Relaxed surfaces of CoGa (Pm-3m)

Miller indices refer to the conventional cell with roughly a = 2.8 Å. A slab's termination, or an adsorbate's site, needn't be the most stable one. Unless it was free, the lattice is the bulk crystal's, which may come from another functional.

A (320) slab (28 Co and 28 Ga atoms), relaxed in r2SCAN:
56
Lattice="5.7651 0 0 0 10.3045 0 0 0 24.9926" pbc="T T F"
Ga 1.441 8.437 7.115
Co 2.923 0.009 7.483
Co 5.725 0.009 7.483
Ga 1.441 2.01 7.701
Ga 4.324 2.03 7.703
Co 0.006 3.932 8.227
Co 2.877 3.932 8.227
Ga 1.441 5.907 8.438
Ga 4.324 5.917 8.442
Co 2.889 7.867 8.945
Co 5.758 7.867 8.945
Ga 4.324 9.789 9.353
Ga 1.441 9.865 9.429
Co 2.888 1.517 9.774
Co 5.76 1.517 9.774
Ga 1.441 3.484 10.159
Ga 4.324 3.496 10.151
Co 0.004 5.463 10.534
Co 2.878 5.463 10.534
Ga 1.441 7.422 10.884
Ga 4.324 7.409 10.904
Co 2.891 9.399 11.333
Co 5.757 9.399 11.333
Ga 1.441 1.082 11.717
Ga 4.324 1.071 11.712
Co 2.889 3.043 12.121
Co 5.759 3.043 12.121
Ga 1.441 5.016 12.497
Ga 4.324 5.021 12.496
Co 0.007 6.994 12.872
Co 2.876 6.994 12.872
Ga 1.441 8.966 13.28
Ga 4.324 8.955 13.275
Co 0.008 0.638 13.659
Co 2.875 0.638 13.659
Ga 1.441 2.628 14.089
Ga 4.324 2.615 14.108
Co 2.887 4.574 14.459
Co 5.761 4.574 14.459
Ga 1.441 6.541 14.842
Ga 4.324 6.553 14.834
Co 0.005 8.52 15.218
Co 2.877 8.52 15.218
Ga 1.441 0.248 15.64
Ga 4.324 0.172 15.563
Co 0.007 2.17 16.048
Co 2.876 2.17 16.048
Ga 1.441 4.12 16.551
Ga 4.324 4.13 16.554
Co 2.888 6.105 16.765
Co 5.759 6.105 16.765
Ga 1.441 8.007 17.29
Ga 4.324 8.028 17.291
Co 0.04 10.029 17.51
Co 2.842 10.029 17.51
Ga 4.324 1.6 17.878

A (320) slab (14 Co and 14 Ga atoms, net moment 3.4 μB), relaxed in r2SCAN with the first 10 atoms held:
28
Lattice="2.8826 0 0 0 10.3045 0 0 0 24.6007" pbc="T T F"
Co 0 5.466 10.537
Ga 1.441 7.438 10.929
Co 0 9.409 11.321
Ga 1.441 1.076 11.713
Co 0 3.047 12.104
Ga 1.441 5.018 12.496
Co 0 6.99 12.888
Ga 1.441 8.961 13.28
Co 0 0.628 13.672
Ga 1.441 2.599 14.064
Ga 1.441 8.501 7.086
Co 0 0.039 7.512
Ga 1.441 1.995 7.643
Co 0 3.895 8.201
Ga 1.441 5.853 8.459
Co 0 7.805 8.947
Ga 1.441 9.861 9.398
Co 0 1.537 9.775
Ga 1.441 3.493 10.139
Co 0 4.572 14.415
Ga 1.441 6.565 14.84
Co 0 8.608 15.315
Ga 1.441 0.38 15.721
Co 0 2.294 15.959
Ga 1.441 4.108 16.594
Co 0 6.026 16.681
Co 0 9.559 17.389
Ga 1.441 7.66 17.609

A (210) slab (20 Co and 20 Ga atoms), relaxed in r2SCAN:
40
Lattice="5.7651 0 0 0 6.3014 0 0 0 26.8365" pbc="T T F"
Ga 1.441 4.214 7.175
Co 2.949 2.427 7.744
Co 5.699 2.427 7.744
Ga 1.441 0.501 8.13
Ga 4.324 0.454 8.158
Co 2.9 4.98 8.939
Co 5.748 4.98 8.939
Ga 1.441 3.071 9.647
Ga 4.324 3.112 9.581
Co 0.005 1.176 10.192
Co 2.877 1.176 10.192
Ga 1.441 5.579 10.825
Ga 4.324 5.587 10.853
Co 2.89 3.669 11.52
Co 5.757 3.669 11.52
Ga 1.441 1.753 12.135
Ga 4.324 1.756 12.122
Co 0.003 6.159 12.775
Co 2.879 6.159 12.775
Ga 1.441 4.248 13.411
Ga 4.324 4.253 13.426
Co 2.886 2.342 14.062
Co 5.762 2.342 14.062
Ga 1.441 0.444 14.714
Ga 4.324 0.447 14.702
Co 0.008 4.832 15.317
Co 2.875 4.832 15.317
Ga 1.441 2.915 15.984
Ga 4.324 2.922 16.012
Co 2.888 1.024 16.644
Co 5.76 1.024 16.644
Ga 4.324 5.431 17.19
Ga 1.441 5.389 17.256
Co 0.017 3.522 17.897
Co 2.866 3.522 17.897
Ga 1.441 1.746 18.678
Ga 4.324 1.699 18.706
Co 0.066 6.074 19.092
Co 2.816 6.074 19.092
Ga 4.324 4.287 19.661

A (211) slab (18 Co and 18 Ga atoms), relaxed in r2SCAN:
36
Lattice="6.3014 0 0 -1.3186 6.3093 0 0 0 23.3889" pbc="T T F"
Ga 0.582 2.09 6.988
Ga 3.073 5.245 6.988
Co 2.547 0.479 7.13
Co 5.039 3.634 7.13
Ga 3.019 2.672 8.049
Ga -0.791 5.827 8.049
Co 4.917 1.111 8.167
Co 1.107 4.265 8.167
Co 1.187 1.558 9.355
Ga 5.578 3.132 9.405
Co 3.678 4.712 9.355
Ga 1.768 6.287 9.405
Ga 5.569 0.51 10.495
Co 3.654 2.088 10.532
Ga 1.759 3.664 10.495
Co -0.156 5.243 10.532
Ga 1.759 1.026 11.694
Co -0.146 2.603 11.694
Ga 4.251 4.181 11.694
Co 2.346 5.758 11.694
Ga 4.25 1.542 12.894
Co 2.355 3.119 12.857
Ga 0.44 4.697 12.894
Co 4.847 6.274 12.857
Co 2.332 0.494 14.034
Ga 0.432 2.075 13.984
Co 4.823 3.649 14.034
Ga 2.923 5.23 13.984
Co 4.903 0.942 15.222
Co 1.093 4.096 15.222
Ga 2.991 2.535 15.34
Ga -0.819 5.689 15.34
Co 0.971 1.573 16.259
Co 3.463 4.728 16.259
Ga 5.428 3.117 16.401
Ga 1.618 6.272 16.401

A (100) slab (12 Co and 12 Ga atoms), relaxed in r2SCAN:
24
Lattice="4.0766 0 0 0 4.0766 0 0 0 30.8304" pbc="T T F"
Ga 2.038 0 7.173
Co 0 0 8.443
Co 2.038 2.038 8.443
Ga 0 2.038 9.715
Ga 2.038 0 9.857
Co 0 0 11.222
Co 2.038 2.038 11.222
Ga 2.038 0 12.624
Ga 0 2.038 12.6
Co 0 0 14.017
Co 2.038 2.038 14.017
Ga 2.038 0 15.42
Ga 0 2.038 15.411
Co 0 0 16.814
Co 2.038 2.038 16.814
Ga 2.038 0 18.231
Ga 0 2.038 18.207
Co 0 0 19.608
Co 2.038 2.038 19.608
Ga 0 2.038 20.973
Ga 2.038 0 21.116
Co 0 0 22.388
Co 2.038 2.038 22.388
Ga 0 2.038 23.656

A (210) slab (10 Co and 10 Ga atoms, net moment 0.2 μB), relaxed in r2SCAN with the first 8 atoms held:
20
Lattice="2.8826 0 0 0 6.3014 0 0 0 26.1956" pbc="T T F"
Co 0 1.173 10.855
Ga 1.441 5.569 11.496
Co 0 3.664 12.137
Ga 1.441 1.759 12.777
Co 0 6.156 13.418
Ga 1.441 4.251 14.059
Co 0 2.346 14.7
Ga 1.441 0.441 15.341
Co 0 0.041 7.071
Ga 1.441 4.367 7.569
Co 0 2.455 8.196
Ga 1.441 0.564 8.943
Co 0 4.963 9.615
Ga 1.441 3.063 10.159
Co 0 4.861 15.973
Ga 1.441 2.955 16.583
Co 0 0.998 17.276
Ga 1.441 5.46 18.042
Co 0 3.58 18.429
Ga 1.441 1.831 19.078
